Relaxed structures: I4/mmm SnF4(001) on I-42m Cu2CdSnTe4(001)

5 cells of SnF4(001) on 2 of Cu2CdSnTe4(001), with [2-10] along [110]; the film is strained by −3.3% and −3.3% in the plane and +0.5% along its normal. The learned potential PET-MAD placed the film on the substrate, for up to three pairs of terminations. DFT then relaxed up to 6 Å on each side of the interface, with the rest of the substrate held and the rest of the film rigid, and the same atoms of each slab alone.

The interface (8 Cd, 16 Cu, 100 F, 33 Sn and 32 Te atoms), relaxed in r2SCAN+rVV10:
189
Lattice="6.2137 6.2137 0 -6.2137 6.2137 0 0 0 57.6" pbc="T T F"
Te -1.33 1.679 6.935
Te 1.371 4.562 6.936
Cu -3.099 6.241 6.942
Cu 3.115 6.241 6.942
Te -1.33 7.892 6.935
Te 1.371 10.776 6.936
Cd -3.11 9.309 8.644
Cd 3.104 9.309 8.644
Sn -0.005 6.207 8.716
Sn -0.005 12.421 8.716
Te -1.558 4.668 10.451
Te 4.655 4.668 10.451
Te -4.664 7.753 10.452
Te 1.55 7.753 10.452
Cu 0 3.107 11.779
Cu -3.107 6.214 11.779
Cu 3.107 6.214 11.779
Cu 0 9.32 11.779
Te -1.566 1.566 13.113
Te -4.648 4.648 13.113
Te 1.566 4.648 13.113
Te -1.566 7.78 13.113
Cd 0 0 14.866
Sn -3.107 3.107 14.866
Sn 3.107 3.107 14.866
Cd 0 6.214 14.866
Te 1.566 1.566 16.62
Te -1.566 4.648 16.62
Te 4.648 4.648 16.62
Te 1.566 7.78 16.62
Cu 0 3.107 17.954
Cu -3.107 6.214 17.954
Cu 3.107 6.214 17.954
Cu 0 9.32 17.954
Te -1.541 1.541 19.288
Te -4.673 4.673 19.288
Te 1.541 4.673 19.288
Te -1.541 7.755 19.288
Sn 0 0 21.042
Cd -3.107 3.107 21.042
Cd 3.107 3.107 21.042
Sn 0 6.214 21.042
Te 1.541 1.541 22.795
Te -1.541 4.673 22.795
Te 4.673 4.673 22.795
Te 1.541 7.755 22.795
Cu 0 3.107 24.129
Cu -3.107 6.214 24.129
Cu 3.107 6.214 24.129
Cu 0 9.32 24.129
Te -1.515 1.534 25.443
Te 1.534 10.875 25.448
Te 1.57 4.635 25.452
Te -1.582 7.796 25.453
Sn -3.054 3.137 27.136
Cd 0.042 6.261 27.209
Sn 3.062 3.073 27.252
Cd -0.03 12.379 27.318
Te -1.853 4.958 28.851
Te 1.961 7.534 28.86
Te -4.656 7.75 29.036
Te -1.621 10.782 29.03
Cu 0.118 9.088 29.22
Cu -0.145 3.263 29.279
F 2.141 4.219 31.447
F 0.123 11.832 31.436
F -1.037 3.298 31.459
F -2.417 7.072 31.48
F 0.545 8.476 31.55
F 2.976 8.75 32.922
F 4.287 5.069 33.048
F 1.897 6.399 32.999
F -0.911 1.318 33.175
F -2.362 4.989 33.166
F -4.556 6.771 33.222
Sn -1.395 3.243 33.34
Sn 2.384 4.48 33.31
Sn -0.068 11.96 33.324
Sn -2.581 6.968 33.364
Sn 1.095 8.209 33.361
F -2.904 8.924 33.365
F 0.48 3.921 33.515
F -0.607 7.166 33.476
F 0.761 10.173 33.496
F -1.455 3.203 35.233
F 2.502 4.569 35.2
F 1.275 8.14 35.246
F -0.102 12.009 35.22
F 1.176 2.049 35.326
F -3.8 4.489 35.331
F -0.053 5.659 35.338
F -2.607 6.919 35.262
F 3.675 6.958 35.32
F -1.222 9.422 35.32
F -0.67 1.366 37.229
Sn 1.194 1.987 37.229
F 0.573 3.851 37.229
Sn -3.777 4.473 37.229
F -1.913 5.094 37.229
F 4.301 5.094 37.229
Sn -0.049 5.715 37.229
F -4.398 6.337 37.229
F 1.815 6.337 37.229
Sn 3.679 6.958 37.229
F -0.67 7.58 37.229
F -3.156 8.822 37.229
F 3.058 8.822 37.229
Sn -1.292 9.444 37.229
F 0.573 10.065 37.229
F 1.194 1.987 39.138
F -1.292 3.23 39.141
F -3.777 4.473 39.138
F 2.437 4.473 39.141
F -0.049 5.715 39.138
F -2.534 6.958 39.141
F 3.679 6.958 39.138
F 1.194 8.201 39.141
F -1.292 9.444 39.138
F -0.049 11.929 39.141
F -0.67 1.366 41.05
Sn -1.292 3.23 41.05
F 0.573 3.851 41.05
Sn 2.437 4.473 41.05
F -1.913 5.094 41.05
F 4.301 5.094 41.05
F -4.398 6.337 41.05
F 1.815 6.337 41.05
Sn -2.534 6.958 41.05
F -0.67 7.58 41.05
Sn 1.194 8.201 41.05
F -3.156 8.822 41.05
F 3.058 8.822 41.05
F 0.573 10.065 41.05
Sn -0.049 11.929 41.05
F 1.194 1.987 42.962
F -1.292 3.23 42.959
F -3.777 4.473 42.962
F 2.437 4.473 42.959
F -0.049 5.715 42.962
F -2.534 6.958 42.959
F 3.679 6.958 42.962
F 1.194 8.201 42.959
F -1.292 9.444 42.962
F -0.049 11.929 42.959
F -0.67 1.366 44.871
Sn 1.194 1.987 44.871
F 0.573 3.851 44.871
Sn -3.777 4.473 44.871
F -1.913 5.094 44.871
F 4.301 5.094 44.871
Sn -0.049 5.715 44.871
F -4.398 6.337 44.871
F 1.815 6.337 44.871
Sn 3.679 6.958 44.871
F -0.67 7.58 44.871
F -3.156 8.822 44.871
F 3.058 8.822 44.871
Sn -1.292 9.444 44.871
F 0.573 10.065 44.871
F 1.195 1.985 46.771
F -3.776 4.47 46.771
F -0.048 5.713 46.771
F 3.68 6.956 46.771
F -1.291 9.441 46.771
F -1.29 3.222 46.882
F 2.438 4.465 46.882
F -2.533 6.95 46.882
F 1.195 8.193 46.882
F -0.047 11.921 46.882
F -0.665 1.358 48.802
Sn -1.295 3.22 48.782
F 0.565 3.855 48.804
Sn 2.434 4.463 48.782
F -1.907 5.087 48.802
F 4.293 5.098 48.804
F -4.406 6.341 48.804
F 1.821 6.329 48.802
Sn -2.537 6.948 48.782
F -0.678 7.584 48.804
Sn 1.191 8.191 48.782
F -3.15 8.815 48.802
F 3.051 8.826 48.804
F 0.578 10.057 48.802
Sn -0.052 11.919 48.782
F -1.293 3.208 50.665
F 2.436 4.45 50.665
F -2.535 6.936 50.665
F 1.193 8.178 50.665
F -0.05 11.907 50.665

The strained slab of I4/mmm SnF4(001) alone (100 F and 25 Sn atoms), relaxed in r2SCAN+rVV10:
125
Lattice="6.2137 6.2137 0 -6.2137 6.2137 0 0 0 33.6" pbc="T T F"
F -1.108 3.547 7.181
F 2.274 4.093 7.185
F -2.53 6.943 7.238
F 0.852 8.357 7.183
F 0.307 11.731 7.187
F 1.925 6.309 8.748
F -0.758 1.347 8.761
F 4.315 5.17 8.757
F 3.065 8.694 8.757
Sn -1.314 3.243 9.02
Sn 2.477 4.413 9.021
Sn 1.167 8.145 9.019
Sn -0.004 11.936 9.024
F -2.353 4.954 9.099
F -4.506 6.758 9.112
Sn -2.526 6.935 9.114
F -0.545 7.109 9.102
F -2.703 8.915 9.115
F 0.578 3.837 9.258
F 0.587 10.043 9.261
F -1.396 3.137 10.908
F 2.558 4.536 10.908
F 1.281 8.064 10.907
F -0.118 12.02 10.912
F -2.521 6.935 11.014
F 1.215 2.04 11.141
F -3.834 4.465 11.141
F -0.046 5.631 11.141
F 3.692 6.942 11.135
F -1.214 9.418 11.141
F -0.658 1.351 13.031
Sn 1.206 1.972 13.031
F 0.584 3.836 13.031
Sn -3.765 4.457 13.031
F -1.901 5.079 13.031
F 4.313 5.079 13.031
Sn -0.037 5.7 13.031
F -4.387 6.322 13.031
F 1.827 6.322 13.031
Sn 3.691 6.943 13.031
F -0.658 7.564 13.031
F -3.144 8.807 13.031
F 3.07 8.807 13.031
Sn -1.28 9.428 13.031
F 0.584 10.05 13.031
F 1.206 1.972 14.94
F -1.28 3.215 14.943
F -3.765 4.457 14.94
F 2.449 4.457 14.943
F -0.037 5.7 14.94
F -2.522 6.943 14.943
F 3.691 6.943 14.94
F 1.206 8.186 14.943
F -1.28 9.428 14.94
F -0.037 11.914 14.943
F -0.658 1.351 16.852
Sn -1.28 3.215 16.852
F 0.584 3.836 16.852
Sn 2.449 4.457 16.852
F -1.901 5.079 16.852
F 4.313 5.079 16.852
F -4.387 6.322 16.852
F 1.827 6.322 16.852
Sn -2.522 6.943 16.852
F -0.658 7.564 16.852
Sn 1.206 8.186 16.852
F -3.144 8.807 16.852
F 3.07 8.807 16.852
F 0.584 10.05 16.852
Sn -0.037 11.914 16.852
F 1.206 1.972 18.763
F -1.28 3.215 18.761
F -3.765 4.457 18.763
F 2.449 4.457 18.761
F -0.037 5.7 18.763
F -2.522 6.943 18.761
F 3.691 6.943 18.763
F 1.206 8.186 18.761
F -1.28 9.428 18.763
F -0.037 11.914 18.761
F -0.658 1.351 20.672
Sn 1.206 1.972 20.672
F 0.584 3.836 20.672
Sn -3.765 4.457 20.672
F -1.901 5.079 20.672
F 4.313 5.079 20.672
Sn -0.037 5.7 20.672
F -4.387 6.322 20.672
F 1.827 6.322 20.672
Sn 3.691 6.943 20.672
F -0.658 7.564 20.672
F -3.144 8.807 20.672
F 3.07 8.807 20.672
Sn -1.28 9.428 20.672
F 0.584 10.05 20.672
F 1.207 1.97 22.573
F -3.764 4.455 22.573
F -0.036 5.698 22.573
F 3.692 6.941 22.573
F -1.279 9.426 22.573
F -1.278 3.207 22.683
F 2.45 4.45 22.683
F -2.521 6.935 22.683
F 1.207 8.178 22.683
F -0.035 11.906 22.683
F -0.653 1.343 24.604
Sn -1.283 3.205 24.583
F 0.577 3.84 24.605
Sn 2.446 4.448 24.583
F -1.895 5.071 24.604
F 4.305 5.083 24.605
F -4.394 6.326 24.605
F 1.833 6.314 24.604
Sn -2.525 6.933 24.583
F -0.666 7.568 24.605
Sn 1.203 8.176 24.583
F -3.138 8.8 24.604
F 3.063 8.811 24.605
F 0.59 10.042 24.604
Sn -0.04 11.904 24.583
F -1.281 3.192 26.466
F 2.448 4.435 26.466
F -2.523 6.921 26.466
F 1.205 8.163 26.466
F -0.038 11.892 26.466
